Relaxed structures from a DFT study of an adlayer of Cp on Si-terminated HfSi(210) (axes b < c < a)

They can include metastable forms and reference structures, such as a clean host or a free molecule. Learned potentials proposed many of the starting structures, and made any amorphous part.

A slab (C5H5Hf24Si24), relaxed in rev-vdW-DF2 with the first 20 atoms held:
58
Lattice="11.48 0 0 -4.7718 9.3161 0 0 0 22.5" pbc="T T F"
Si 0.788 1.233 6
Si 4.815 4.577 6
Si -1.598 5.891 6
Si 2.429 9.235 6
Hf 9.566 1.217 6.156
Hf 3.223 2.393 6.156
Hf 7.18 5.875 6.156
Hf 0.837 7.051 6.156
Hf 6.514 2.595 6.669
Hf 0.172 3.771 6.669
Hf 4.129 7.253 6.669
Hf -2.214 8.428 6.669
Si 4.923 0.411 6.825
Si 8.95 3.754 6.825
Si 2.537 5.069 6.825
Si 6.564 8.412 6.825
Si 2.329 3.303 8.543
Si 7.395 4.618 8.543
Si -0.057 7.961 8.543
Si 5.009 9.276 8.543
Hf 2.303 9.27 8.735
Hf 0.745 1.11 8.753
Hf 4.696 4.595 8.778
Hf -1.646 5.774 8.757
Hf 4.028 1.339 9.208
Hf 9.186 2.482 9.224
Hf 1.646 6.007 9.233
Si 0.08 3.768 9.34
Hf 6.795 7.141 9.261
Si -2.311 8.413 9.346
Si 4.076 7.184 9.355
Si 6.48 2.497 9.484
Hf 2.257 3.35 11.168
Hf 7.374 4.556 11.196
Hf -0.149 8 11.175
Hf 5.008 9.194 11.186
Si 2.563 7.991 11.287
Si -0.135 2.096 11.352
Si 4.982 3.322 11.395
Si -2.527 6.744 11.371
Hf 1.578 0.09 11.611
Hf -0.779 4.76 11.613
Hf 4.367 5.903 11.618
Si 3.924 1.225 11.957
Si 9.069 2.605 11.951
Si 1.623 5.879 12.055
Si 6.655 7.204 12.08
Hf 6.738 1.176 12.221
C 5.946 0.106 14.349
H 3.071 8.241 14.272
H 0.41 8.649 14.325
C 2.576 9.206 14.335
C 7.991 1.148 14.447
H 9.063 1.309 14.511
C 5.722 1.509 14.472
C 6.987 2.155 14.519
H 4.757 2 14.566
H 7.157 3.222 14.634

A slab (C5H5Hf24Si24), relaxed in rev-vdW-DF2 with the first 20 atoms held:
58
Lattice="11.48 0 0 -4.7718 9.3161 0 0 0 22.5" pbc="T T F"
Si 0.788 1.233 6
Si 4.815 4.577 6
Si -1.598 5.891 6
Si 2.429 9.235 6
Hf 9.566 1.217 6.156
Hf 3.223 2.393 6.156
Hf 7.18 5.875 6.156
Hf 0.837 7.051 6.156
Hf 6.514 2.595 6.669
Hf 0.172 3.771 6.669
Hf 4.129 7.253 6.669
Hf -2.214 8.428 6.669
Si 4.923 0.411 6.825
Si 8.95 3.754 6.825
Si 2.537 5.069 6.825
Si 6.564 8.412 6.825
Si 2.329 3.303 8.543
Si 7.395 4.618 8.543
Si -0.057 7.961 8.543
Si 5.009 9.276 8.543
Hf 4.689 4.611 8.735
Hf 0.74 1.116 8.757
Hf -1.64 5.768 8.753
Hf 2.31 9.252 8.778
Hf 4.032 1.349 9.233
Hf 1.642 5.997 9.208
Hf 6.8 7.141 9.224
Hf 9.181 2.483 9.261
Si 0.075 3.755 9.346
Si -2.306 8.425 9.34
Si 6.462 2.526 9.354
Si 4.094 7.155 9.485
Hf 2.237 3.342 11.175
Hf 7.394 4.536 11.186
Hf -0.129 8.008 11.168
Hf 4.989 9.213 11.196
Si 4.949 3.331 11.286
Si -0.141 2.086 11.371
Si -2.521 6.754 11.352
Si 2.597 7.979 11.396
Hf 1.607 0.101 11.613
Hf 6.753 1.244 11.618
Hf -0.808 4.748 11.611
Si 1.538 5.883 11.958
Si 6.684 7.264 11.951
Si 4.009 1.22 12.055
Si 9.041 2.546 12.08
Hf 4.354 5.832 12.22
H 5.425 3.557 14.268
H 2.773 4.013 14.329
C 4.949 4.531 14.332
C 3.551 4.772 14.351
C 5.615 5.777 14.441
H 6.691 5.919 14.5
C 3.353 6.179 14.475
C 4.63 6.802 14.518
H 2.397 6.687 14.571
H 4.819 7.866 14.633

A slab (C5H5Hf24Si24), relaxed in rev-vdW-DF2 with the first 20 atoms held:
58
Lattice="11.48 0 0 -4.7718 9.3161 0 0 0 22.5" pbc="T T F"
Si 0.788 1.233 6
Si 4.815 4.577 6
Si -1.598 5.891 6
Si 2.429 9.235 6
Hf 9.566 1.217 6.156
Hf 3.223 2.393 6.156
Hf 7.18 5.875 6.156
Hf 0.837 7.051 6.156
Hf 6.514 2.595 6.669
Hf 0.172 3.771 6.669
Hf 4.129 7.253 6.669
Hf -2.214 8.428 6.669
Si 4.923 0.411 6.825
Si 8.95 3.754 6.825
Si 2.537 5.069 6.825
Si 6.564 8.412 6.825
Si 2.329 3.303 8.543
Si 7.395 4.618 8.543
Si -0.057 7.961 8.543
Si 5.009 9.276 8.543
Hf 2.303 9.269 8.735
Hf 0.745 1.11 8.753
Hf 4.696 4.594 8.778
Hf -1.646 5.774 8.757
Hf 4.028 1.339 9.209
Hf 9.185 2.482 9.224
Hf 1.645 6.007 9.233
Si 0.08 3.767 9.34
Hf 6.795 7.141 9.261
Si -2.311 8.413 9.345
Si 4.076 7.184 9.355
Si 6.48 2.497 9.485
Hf 2.256 3.35 11.168
Hf 7.375 4.555 11.196
Hf -0.149 8 11.174
Hf 5.007 9.194 11.186
Si 2.563 7.99 11.286
Si -0.135 2.096 11.351
Si 4.982 3.321 11.396
Si -2.527 6.744 11.371
Hf 1.577 0.09 11.61
Hf -0.779 4.759 11.613
Hf 4.367 5.903 11.618
Si 3.923 1.225 11.959
Si 9.069 2.605 11.951
Si 1.622 5.878 12.055
Si 6.655 7.204 12.08
Hf 6.738 1.173 12.22
H 2.893 8.151 14.268
C 2.484 9.156 14.334
C 5.88 0.173 14.366
C 8.006 1.039 14.427
H 0.28 8.784 14.354
H 9.089 1.109 14.476
C 5.775 1.591 14.48
C 7.091 2.127 14.511
H 4.856 2.162 14.574
H 7.351 3.176 14.623

A slab (C10H10Hf24Si24), relaxed in rev-vdW-DF2 with the first 20 atoms held:
68
Lattice="11.48 0 0 -4.7718 9.3161 0 0 0 22.5" pbc="T T F"
Si 0.788 1.233 6
Si 4.815 4.577 6
Si -1.598 5.891 6
Si 2.429 9.235 6
Hf 9.566 1.217 6.156
Hf 3.223 2.393 6.156
Hf 7.18 5.875 6.156
Hf 0.837 7.051 6.156
Hf 6.514 2.595 6.669
Hf 0.172 3.771 6.669
Hf 4.129 7.253 6.669
Hf -2.214 8.428 6.669
Si 4.923 0.411 6.825
Si 8.95 3.754 6.825
Si 2.537 5.069 6.825
Si 6.564 8.412 6.825
Si 2.329 3.303 8.543
Si 7.395 4.618 8.543
Si -0.057 7.961 8.543
Si 5.009 9.276 8.543
Hf -1.651 5.78 8.742
Hf 2.308 9.271 8.729
Hf 0.734 1.135 8.777
Hf 4.704 4.586 8.777
Hf 4.03 1.343 9.218
Hf 9.195 2.48 9.177
Hf 1.654 6.022 9.206
Hf 6.809 7.14 9.25
Si 4.09 7.178 9.342
Si -2.31 8.43 9.342
Si 6.482 2.494 9.488
Si 0.073 3.817 9.472
Hf 2.28 3.339 11.179
Hf 7.379 4.551 11.195
Hf -0.131 8.022 11.168
Hf 5.025 9.209 11.174
Si -2.525 6.748 11.286
Si 2.59 7.992 11.273
Si -0.127 2.132 11.394
Si 5 3.318 11.422
Hf 1.577 0.102 11.604
Hf 4.385 5.907 11.608
Si 9.034 2.51 11.845
Si 1.684 5.87 11.934
Si 3.929 1.229 11.977
Si 6.682 7.209 12.075
Hf -0.837 4.807 12.207
Hf 6.718 1.132 12.274
H 2.646 7.969 14.231
H 8.223 4.945 14.263
C -2.17 4.959 14.31
C -1.372 6.135 14.317
H -1.75 7.152 14.252
C 2.336 9.005 14.344
C 5.775 0.163 14.412
H 0.102 8.872 14.395
H 9.065 0.744 14.463
C 7.979 0.8 14.45
H 9.896 2.801 14.548
C -1.296 3.841 14.452
C 0.037 4.329 14.522
C -0.017 5.747 14.458
H 0.831 6.418 14.544
C 5.818 1.579 14.559
C 7.182 1.973 14.583
H 0.935 3.727 14.64
H 4.963 2.241 14.668
H 7.542 2.984 14.737

A slab (C10H10Hf24Si24), relaxed in rev-vdW-DF2 with the first 20 atoms held:
68
Lattice="11.48 0 0 -4.7718 9.3161 0 0 0 22.5" pbc="T T F"
Si 0.788 1.233 6
Si 4.815 4.577 6
Si -1.598 5.891 6
Si 2.429 9.235 6
Hf 9.566 1.217 6.156
Hf 3.223 2.393 6.156
Hf 7.18 5.875 6.156
Hf 0.837 7.051 6.156
Hf 6.514 2.595 6.669
Hf 0.172 3.771 6.669
Hf 4.129 7.253 6.669
Hf -2.214 8.428 6.669
Si 4.923 0.411 6.825
Si 8.95 3.754 6.825
Si 2.537 5.069 6.825
Si 6.564 8.412 6.825
Si 2.329 3.303 8.543
Si 7.395 4.618 8.543
Si -0.057 7.961 8.543
Si 5.009 9.276 8.543
Hf 0.742 1.116 8.734
Hf 2.308 9.267 8.737
Hf 4.703 4.6 8.767
Hf -1.659 5.799 8.785
Hf 4.039 1.357 9.17
Hf 9.201 2.484 9.215
Hf 1.641 6.01 9.239
Hf 6.795 7.139 9.219
Si 0.082 3.781 9.339
Si 4.07 7.179 9.345
Si 6.491 2.498 9.473
Si -2.319 8.463 9.483
Hf 2.277 3.36 11.168
Hf 7.394 4.563 11.179
Hf -0.126 7.991 11.195
Hf 5.011 9.186 11.175
Si -0.126 2.09 11.274
Si 2.577 7.979 11.278
Si 5.004 3.307 11.391
Si -2.514 6.78 11.423
Hf -0.779 4.765 11.609
Hf 4.351 5.877 11.597
Si 3.94 1.215 11.84
Si 9.096 2.598 11.94
Si 6.637 7.128 11.973
Si 1.624 5.873 12.068
Hf 6.761 1.168 12.192
Hf 1.477 0.127 12.281
H -0.108 2.148 14.241
H 0.681 8.419 14.229
H 3.355 8.366 14.235
C 1.323 9.296 14.282
C 2.744 9.264 14.3
C 0.541 1.283 14.352
C 5.691 1.339 14.431
H 5.813 8.882 14.386
C -4.643 9.245 14.411
C 1.951 1.322 14.466
C 7.984 1.275 14.455
H 9.022 1.577 14.549
H 4.675 1.706 14.524
C 6.86 2.141 14.516
H 2.551 2.229 14.484
H 6.889 3.22 14.643
C -3.48 8.437 14.559
C -2.352 9.299 14.593
H -3.457 7.356 14.662
H -1.325 8.986 14.748

A slab (C10H10Hf24Si24), relaxed in rev-vdW-DF2 with the first 20 atoms held:
68
Lattice="11.48 0 0 -4.7718 9.3161 0 0 0 22.5" pbc="T T F"
Si 0.788 1.233 6
Si 4.815 4.577 6
Si -1.598 5.891 6
Si 2.429 9.235 6
Hf 9.566 1.217 6.156
Hf 3.223 2.393 6.156
Hf 7.18 5.875 6.156
Hf 0.837 7.051 6.156
Hf 6.514 2.595 6.669
Hf 0.172 3.771 6.669
Hf 4.129 7.253 6.669
Hf -2.214 8.428 6.669
Si 4.923 0.411 6.825
Si 8.95 3.754 6.825
Si 2.537 5.069 6.825
Si 6.564 8.412 6.825
Si 2.329 3.303 8.543
Si 7.395 4.618 8.543
Si -0.057 7.961 8.543
Si 5.009 9.276 8.543
Hf -1.652 5.78 8.742
Hf 2.308 9.27 8.728
Hf 0.734 1.135 8.777
Hf 4.704 4.585 8.778
Hf 4.028 1.342 9.217
Hf 9.195 2.48 9.177
Hf 1.653 6.02 9.206
Hf 6.807 7.139 9.25
Si 4.089 7.176 9.342
Si -2.311 8.429 9.342
Si 6.481 2.493 9.488
Si 0.071 3.816 9.473
Hf 2.277 3.337 11.179
Hf 7.376 4.549 11.195
Hf -0.134 8.02 11.168
Hf 5.021 9.206 11.174
Si -2.528 6.747 11.286
Si 2.587 7.986 11.268
Si -0.132 2.13 11.393
Si 4.997 3.314 11.422
Hf 1.573 0.1 11.604
Hf 4.381 5.903 11.608
Si 9.027 2.503 11.846
Si 1.678 5.866 11.935
Si 3.925 1.227 11.975
Si 6.678 7.207 12.074
Hf -0.847 4.801 12.207
Hf 6.712 1.121 12.273
H 2.675 7.953 14.214
C -2.192 4.929 14.306
H 8.201 4.898 14.257
C -1.413 6.117 14.316
H -1.807 7.129 14.251
C 2.345 8.982 14.332
C 5.774 0.113 14.394
C -1.302 3.825 14.449
H 0.113 8.804 14.364
C 7.966 0.792 14.455
H 9.052 0.756 14.474
H 9.904 2.78 14.543
C 0.023 4.333 14.523
C -0.053 5.75 14.46
H 0.786 6.434 14.548
C 5.789 1.528 14.555
C 7.145 1.948 14.592
H 0.929 3.745 14.645
H 4.92 2.171 14.666
H 7.485 2.964 14.757

A slab (C10H10Hf24Si24), relaxed in rev-vdW-DF2 with the first 20 atoms held:
68
Lattice="11.48 0 0 -4.7718 9.3161 0 0 0 22.5" pbc="T T F"
Si 0.788 1.233 6
Si 4.815 4.577 6
Si -1.598 5.891 6
Si 2.429 9.235 6
Hf 9.566 1.217 6.156
Hf 3.223 2.393 6.156
Hf 7.18 5.875 6.156
Hf 0.837 7.051 6.156
Hf 6.514 2.595 6.669
Hf 0.172 3.771 6.669
Hf 4.129 7.253 6.669
Hf -2.214 8.428 6.669
Si 4.923 0.411 6.825
Si 8.95 3.754 6.825
Si 2.537 5.069 6.825
Si 6.564 8.412 6.825
Si 2.329 3.303 8.543
Si 7.395 4.618 8.543
Si -0.057 7.961 8.543
Si 5.009 9.276 8.543
Hf -1.652 5.78 8.742
Hf 2.308 9.271 8.729
Hf 0.734 1.135 8.777
Hf 4.704 4.586 8.777
Hf 4.029 1.343 9.217
Hf 9.195 2.48 9.176
Hf 1.654 6.021 9.206
Hf 6.808 7.14 9.25
Si 4.09 7.177 9.342
Si -2.31 8.429 9.342
Si 6.481 2.494 9.488
Si 0.072 3.817 9.472
Hf 2.279 3.338 11.179
Hf 7.378 4.55 11.195
Hf -0.133 8.021 11.167
Hf 5.023 9.208 11.174
Si -2.526 6.747 11.286
Si 2.589 7.99 11.272
Si -0.129 2.131 11.392
Si 4.998 3.316 11.421
Hf 1.575 0.101 11.604
Hf 4.384 5.905 11.608
Si 9.032 2.507 11.845
Si 1.682 5.869 11.933
Si 3.928 1.228 11.976
Si 6.681 7.208 12.074
Hf -0.839 4.804 12.205
Hf 6.715 1.129 12.273
H 2.634 7.961 14.226
C -2.173 4.947 14.307
H 8.22 4.929 14.26
C -1.38 6.127 14.316
H -1.761 7.143 14.252
C 2.327 8.997 14.34
C 5.766 0.158 14.408
C 7.973 0.789 14.45
C -1.294 3.833 14.448
H 0.092 8.869 14.387
H 9.058 0.731 14.463
H 9.902 2.791 14.543
C 0.036 4.327 14.519
C -0.024 5.744 14.457
H 0.822 6.419 14.544
C 5.813 1.573 14.558
C 7.178 1.964 14.584
H 0.936 3.728 14.638
H 4.959 2.237 14.667
H 7.541 2.974 14.742

A slab (C15H15Hf24Si24), relaxed in rev-vdW-DF2 with the first 20 atoms held:
78
Lattice="11.48 0 0 -4.7718 9.3161 0 0 0 22.5" pbc="T T F"
Si 0.788 1.233 6
Si 4.815 4.577 6
Si -1.598 5.891 6
Si 2.429 9.235 6
Hf 9.566 1.217 6.156
Hf 3.223 2.393 6.156
Hf 7.18 5.875 6.156
Hf 0.837 7.051 6.156
Hf 6.514 2.595 6.669
Hf 0.172 3.771 6.669
Hf 4.129 7.253 6.669
Hf -2.214 8.428 6.669
Si 4.923 0.411 6.825
Si 8.95 3.754 6.825
Si 2.537 5.069 6.825
Si 6.564 8.412 6.825
Si 2.329 3.303 8.543
Si 7.395 4.618 8.543
Si -0.057 7.961 8.543
Si 5.009 9.276 8.543
Hf -1.646 5.781 8.734
Hf 0.734 1.145 8.769
Hf 4.709 4.576 8.76
Hf 2.324 9.244 8.751
Hf 4.029 1.35 9.209
Hf 9.197 2.481 9.185
Hf 1.656 6.02 9.179
Hf 6.817 7.137 9.214
Si -2.313 8.439 9.327
Si 6.492 2.479 9.485
Si 0.065 3.815 9.469
Si 4.119 7.142 9.474
Hf 2.255 3.338 11.172
Hf 7.382 4.547 11.192
Hf -0.128 8.02 11.156
Hf 5.008 9.226 11.18
Si 4.981 3.3 11.32
Si -2.52 6.756 11.274
Si 2.613 7.964 11.305
Si -0.152 2.141 11.398
Hf 1.567 0.111 11.58
Si 8.996 2.482 11.861
Si 1.59 5.875 11.869
Si 6.7 7.26 11.938
Si 3.915 1.23 11.975
Hf -0.894 4.786 12.236
Hf 4.386 5.822 12.241
Hf 6.668 1.097 12.299
H 6.143 3.871 14.035
H 2.341 7.806 14.034
H 3.464 3.515 14.171
C 5.409 4.646 14.217
H -2.117 6.998 14.248
C 3.995 4.458 14.273
H 8.138 4.612 14.266
C -2.27 4.768 14.324
C -1.626 6.032 14.336
C 2.139 8.844 14.259
C 5.628 0.097 14.407
H 8.959 0.435 14.392
C 7.878 0.552 14.426
H -0.093 8.886 14.357
C -1.272 3.763 14.474
C -0.238 5.813 14.488
C 5.684 6.007 14.477
H 6.668 6.459 14.549
H 10.046 2.692 14.55
C -0.01 4.41 14.56
C 3.412 5.718 14.561
H 0.507 6.596 14.569
C 5.79 1.48 14.664
C 7.183 1.765 14.677
H 0.948 3.916 14.702
C 4.457 6.678 14.666
H 2.362 5.888 14.76
H 4.989 2.176 14.879
H 7.642 2.713 14.931
H 4.35 7.724 14.925

A slab (C15H15Hf24Si24), relaxed in rev-vdW-DF2 with the first 20 atoms held:
78
Lattice="11.48 0 0 -4.7718 9.3161 0 0 0 22.5" pbc="T T F"
Si 0.788 1.233 6
Si 4.815 4.577 6
Si -1.598 5.891 6
Si 2.429 9.235 6
Hf 9.566 1.217 6.156
Hf 3.223 2.393 6.156
Hf 7.18 5.875 6.156
Hf 0.837 7.051 6.156
Hf 6.514 2.595 6.669
Hf 0.172 3.771 6.669
Hf 4.129 7.253 6.669
Hf -2.214 8.428 6.669
Si 4.923 0.411 6.825
Si 8.95 3.754 6.825
Si 2.537 5.069 6.825
Si 6.564 8.412 6.825
Si 2.329 3.303 8.543
Si 7.395 4.618 8.543
Si -0.057 7.961 8.543
Si 5.009 9.276 8.543
Hf -1.645 5.784 8.73
Hf 2.325 9.245 8.743
Hf 0.731 1.148 8.776
Hf 4.71 4.574 8.76
Hf 4.032 1.342 9.218
Hf 9.202 2.483 9.184
Hf 1.659 6.023 9.163
Hf 6.81 7.143 9.218
Si -2.319 8.44 9.331
Si 6.5 2.479 9.473
Si 0.071 3.822 9.48
Si 4.117 7.142 9.479
Hf 2.268 3.324 11.177
Hf 7.363 4.566 11.188
Si -2.552 6.775 11.24
Hf -0.135 8.007 11.154
Hf 5 9.246 11.18
Si 4.996 3.271 11.299
Si 2.603 7.953 11.29
Si -0.14 2.16 11.434
Hf 1.569 0.113 11.593
Si 1.56 5.866 11.841
Si 9.037 2.571 11.858
Si 3.952 1.203 12
Si 6.656 7.262 11.955
Hf 4.335 5.758 12.219
Hf 6.773 1.126 12.267
Hf -0.933 4.869 12.285
H 4.813 3.105 13.981
H 3.865 8.514 13.975
H -3.17 6.307 14.118
H 1.196 8.055 14.137
C 4.641 4.153 14.18
H -0.801 7.508 14.155
C 3.095 9.245 14.189
H 2.433 4.183 14.327
H 6.698 5.022 14.277
C 5.623 5.166 14.306
C -2.222 5.798 14.263
C -0.955 6.436 14.268
C 1.689 9.012 14.262
C 3.372 4.731 14.354
C 8.102 1.285 14.489
H 9.085 1.738 14.549
C -2.023 4.423 14.524
C 0.026 5.448 14.549
C 5.838 0.927 14.597
H 8.673 3.686 14.619
C 3.554 6.118 14.601
C 4.949 6.392 14.57
C 6.857 1.913 14.722
C -0.628 4.197 14.685
H 1.081 5.631 14.689
H 4.779 1.069 14.793
H 2.779 6.833 14.844
H 5.427 7.344 14.784
H -0.149 3.242 14.897
H 6.707 2.942 15.028

A slab (C15H15Hf24Si24), relaxed in rev-vdW-DF2 with the first 20 atoms held:
78
Lattice="11.48 0 0 -4.7718 9.3161 0 0 0 22.5" pbc="T T F"
Si 0.788 1.233 6
Si 4.815 4.577 6
Si -1.598 5.891 6
Si 2.429 9.235 6
Hf 9.566 1.217 6.156
Hf 3.223 2.393 6.156
Hf 7.18 5.875 6.156
Hf 0.837 7.051 6.156
Hf 6.514 2.595 6.669
Hf 0.172 3.771 6.669
Hf 4.129 7.253 6.669
Hf -2.214 8.428 6.669
Si 4.923 0.411 6.825
Si 8.95 3.754 6.825
Si 2.537 5.069 6.825
Si 6.564 8.412 6.825
Si 2.329 3.303 8.543
Si 7.395 4.618 8.543
Si -0.057 7.961 8.543
Si 5.009 9.276 8.543
Hf 4.699 4.599 8.733
Hf -1.644 5.778 8.74
Hf 2.321 9.263 8.746
Hf 0.739 1.138 8.771
Hf 4.033 1.371 9.218
Hf 9.182 2.471 9.196
Hf 1.649 6.016 9.171
Hf 6.836 7.14 9.218
Si -2.29 8.444 9.34
Si 6.467 2.518 9.416
Si 0.06 3.808 9.468
Si 4.118 7.149 9.451
Hf 2.255 3.363 11.175
Hf 7.417 4.545 11.186
Hf -0.107 8.069 11.213
Hf 5.035 9.212 11.166
Si 4.964 3.37 11.303
Si -2.464 6.743 11.334
Si 2.63 7.96 11.26
Si -0.118 2.116 11.371
Hf 1.61 0.113 11.598
Hf 6.693 1.195 11.84
Si 1.564 5.886 11.849
Si 9.029 2.449 11.908
Si 6.747 7.256 11.928
Si 3.944 1.305 12.011
Hf 4.392 5.904 12.215
Hf -0.879 4.704 12.295
H 0.622 7.694 13.907
H 2.904 9.154 13.937
C 6.666 0.221 14.097
C 0.715 8.73 14.232
H 5.601 3.814 14.302
H 8.136 4.699 14.32
H 2.938 4.128 14.38
C -2.259 4.682 14.38
C 5.081 4.764 14.361
C 3.671 4.931 14.384
C 5.677 6.046 14.436
H 9.669 2.485 14.48
C -1.454 3.51 14.453
C -1.4 5.811 14.485
C 3.403 6.328 14.463
H 6.739 6.26 14.499
H -1.707 6.853 14.489
C 4.643 7.016 14.48
C -0.1 3.912 14.575
C -0.073 5.329 14.616
H 2.442 6.815 14.559
H 4.783 8.091 14.574
C 6.367 1.497 14.658
H 0.753 3.245 14.669
H 7.094 2.286 14.849
H 0.808 5.931 14.79
C 4.508 0.173 14.896
C 5.036 1.452 15.143
H -1.28 9.169 15.122
H 4.512 2.269 15.637

A slab (C15H15Hf24Si24), relaxed in rev-vdW-DF2 with the first 20 atoms held:
78
Lattice="11.48 0 0 -4.7718 9.3161 0 0 0 22.5" pbc="T T F"
Si 0.788 1.233 6
Si 4.815 4.577 6
Si -1.598 5.891 6
Si 2.429 9.235 6
Hf 9.566 1.217 6.156
Hf 3.223 2.393 6.156
Hf 7.18 5.875 6.156
Hf 0.837 7.051 6.156
Hf 6.514 2.595 6.669
Hf 0.172 3.771 6.669
Hf 4.129 7.253 6.669
Hf -2.214 8.428 6.669
Si 4.923 0.411 6.825
Si 8.95 3.754 6.825
Si 2.537 5.069 6.825
Si 6.564 8.412 6.825
Si 2.329 3.303 8.543
Si 7.395 4.618 8.543
Si -0.057 7.961 8.543
Si 5.009 9.276 8.543
Hf 0.741 1.127 8.741
Hf 2.306 9.271 8.735
Hf 4.704 4.6 8.759
Hf -1.654 5.799 8.776
Hf 4.04 1.364 9.171
Hf 9.207 2.485 9.203
Hf 1.642 6.024 9.224
Hf 6.803 7.136 9.203
Si 4.073 7.183 9.333
Si 0.082 3.804 9.407
Si 6.487 2.499 9.462
Si -2.315 8.467 9.477
Hf 2.279 3.362 11.178
Hf 7.392 4.542 11.17
Hf -0.12 7.997 11.208
Hf 5.021 9.181 11.167
Si -0.11 2.076 11.265
Si 2.588 8.019 11.301
Si 4.994 3.309 11.371
Si -2.513 6.752 11.351
Hf 4.351 5.88 11.579
Si 3.913 1.218 11.842
Si 9.097 2.565 11.904
Hf -0.754 4.769 11.88
Si 6.639 7.095 11.935
Si 1.679 5.932 12.017
Hf 6.744 1.222 12.202
Hf 1.458 0.062 12.269
H -0.348 3.225 14.093
C 6.067 0.171 14.34
H -0.598 1.469 14.325
C -0.122 4.268 14.287
H -2.171 5.172 14.302
H 0.68 8.593 14.306
C 7.489 0.174 14.379
C 0.273 0.829 14.377
C 5.629 1.526 14.408
C -1.091 5.307 14.399
H 3.352 8.607 14.365
C 6.936 8.736 14.44
C 1.633 1.237 14.451
C 7.919 1.52 14.477
H 4.604 1.88 14.46
H 1.994 2.258 14.48
C 6.777 2.359 14.472
H 6.778 3.444 14.549
H 6.036 8.129 14.456
C -3.214 8.256 14.533
C 2.427 0.061 14.555
H 8.942 1.861 14.589
H -2.927 7.212 14.6
H 3.5 0.03 14.683
C 1.109 4.767 14.811
H 2.053 4.229 14.865
C -0.437 6.42 14.997
C 0.901 6.079 15.255
H -0.913 7.352 15.285
H 1.655 6.732 15.691

A slab (C20H20Hf24Si24), relaxed in rev-vdW-DF2 with the first 20 atoms held:
88
Lattice="11.48 0 0 -4.7718 9.3161 0 0 0 22.5" pbc="T T F"
Si 0.788 1.233 6
Si 4.815 4.577 6
Si -1.598 5.891 6
Si 2.429 9.235 6
Hf 9.566 1.217 6.156
Hf 3.223 2.393 6.156
Hf 7.18 5.875 6.156
Hf 0.837 7.051 6.156
Hf 6.514 2.595 6.669
Hf 0.172 3.771 6.669
Hf 4.129 7.253 6.669
Hf -2.214 8.428 6.669
Si 4.923 0.411 6.825
Si 8.95 3.754 6.825
Si 2.537 5.069 6.825
Si 6.564 8.412 6.825
Si 2.329 3.303 8.543
Si 7.395 4.618 8.543
Si -0.057 7.961 8.543
Si 5.009 9.276 8.543
Hf 2.328 9.238 8.746
Hf 0.72 1.16 8.758
Hf 4.712 4.579 8.75
Hf -1.667 5.82 8.762
Hf 4.045 1.362 9.181
Hf 9.211 2.483 9.17
Hf 1.661 6.024 9.172
Hf 6.815 7.145 9.194
Si 6.504 2.477 9.466
Si 0.055 3.843 9.474
Si 4.109 7.133 9.473
Si -2.335 8.498 9.469
Hf 2.251 3.334 11.172
Hf 7.358 4.563 11.172
Hf -0.142 7.988 11.167
Hf 4.972 9.214 11.169
Si -0.174 2.143 11.304
Si 4.988 3.276 11.292
Si -2.568 6.806 11.307
Si 2.583 7.925 11.288
Si 8.999 2.511 11.845
Si 3.952 1.196 11.874
Si 1.48 5.852 11.854
Si 6.592 7.159 11.889
Hf 1.452 0.143 12.26
Hf 6.715 1.101 12.268
Hf -1.009 4.788 12.318
Hf 4.262 5.74 12.25
H 3.841 8.558 13.936
H 0.697 2.656 13.995
H 4.893 3.151 13.96
H -2.989 6.592 13.985
H 1.218 7.97 14.023
H 10.438 0.578 14.132
H 2.386 3.985 14.14
C 0.941 1.626 14.214
C 4.598 4.163 14.197
C -2.224 5.873 14.238
C 1.653 8.941 14.217
C 3.044 9.251 14.174
C 0.035 0.528 14.254
H 8.109 3.962 14.344
C 3.263 4.611 14.267
C 9.053 4.489 14.42
C 5.453 5.261 14.447
C -0.846 6.146 14.418
H -0.387 7.126 14.386
C 2.231 1.144 14.503
C 7.964 1.293 14.53
H 6.536 5.243 14.492
C 5.731 0.8 14.593
H 3.109 1.773 14.582
H 8.899 1.827 14.622
C 3.279 5.997 14.569
C -3.983 8.684 14.566
C -1.178 3.902 14.726
C -0.192 4.921 14.719
C 4.637 6.401 14.675
C -2.619 9.062 14.701
H 4.671 0.864 14.793
C 6.687 1.833 14.779
H 2.417 6.622 14.766
H 7.088 7.698 14.752
H -1.009 2.869 15.001
H 0.845 4.808 15.01
H 4.99 7.38 14.981
H -1.803 8.412 14.992
H 6.487 2.834 15.143
